Relaxed structures: P-3m1 BaMg2Bi2(0001) on P63mc CdSe(10-10)

3 cells of BaMg2Bi2(0001) on 2 of CdSe(10-10), with [01-10] along [1-21-3]; the film is strained by +2.8% and −3.3% in the plane and +0.4% along its normal. The learned potential PET-MAD placed the film on the substrate, for up to three pairs of terminations. DFT then relaxed up to 6 Å on each side of the interface, with the rest of the substrate held and the rest of the film rigid, and the same atoms of each slab alone.

The strained slab of P-3m1 BaMg2Bi2(0001) alone (9 Ba, 18 Bi and 18 Mg atoms), relaxed in r2SCAN+rVV10:
45
Lattice="4.3285 7.0487 0 -4.3285 7.0487 0 0 0 35.84" pbc="T T F"
Mg -2.756 4.557 6.74
Mg 1.573 6.907 6.74
Mg -2.756 9.256 6.74
Bi -1.263 2.207 7.326
Bi -1.263 6.907 7.326
Bi -1.263 11.606 7.326
Ba 0.193 4.557 9.644
Ba -4.136 6.906 9.644
Ba 0.193 9.256 9.644
Bi -2.649 4.557 11.837
Bi 1.679 6.906 11.837
Bi -2.649 9.256 11.837
Mg -1.172 2.207 12.777
Mg -1.172 6.906 12.777
Mg -1.172 11.605 12.777
Mg -2.686 4.556 14.784
Mg 1.643 6.905 14.784
Mg -2.686 9.255 14.784
Bi -1.21 2.207 15.724
Bi -1.21 6.906 15.724
Bi -1.21 11.605 15.724
Ba 0.236 4.557 17.923
Ba -4.093 6.906 17.923
Ba 0.235 9.256 17.923
Bi -2.649 4.557 20.12
Bi 1.679 6.906 20.12
Bi -2.649 9.256 20.12
Mg -1.172 2.207 21.059
Mg -1.172 6.906 21.059
Mg -1.172 11.605 21.059
Mg -2.686 4.556 23.067
Mg 1.643 6.905 23.067
Mg -2.686 9.255 23.067
Bi -1.21 2.207 24.007
Bi -1.21 6.906 24.007
Bi -1.21 11.605 24.007
Ba 0.273 4.556 26.221
Ba -4.056 6.906 26.221
Ba 0.273 9.255 26.221
Bi -2.61 4.551 28.531
Bi 1.719 6.9 28.531
Bi -2.61 9.25 28.531
Mg -1.122 2.204 29.095
Mg -1.122 6.903 29.095
Mg -1.122 11.602 29.095
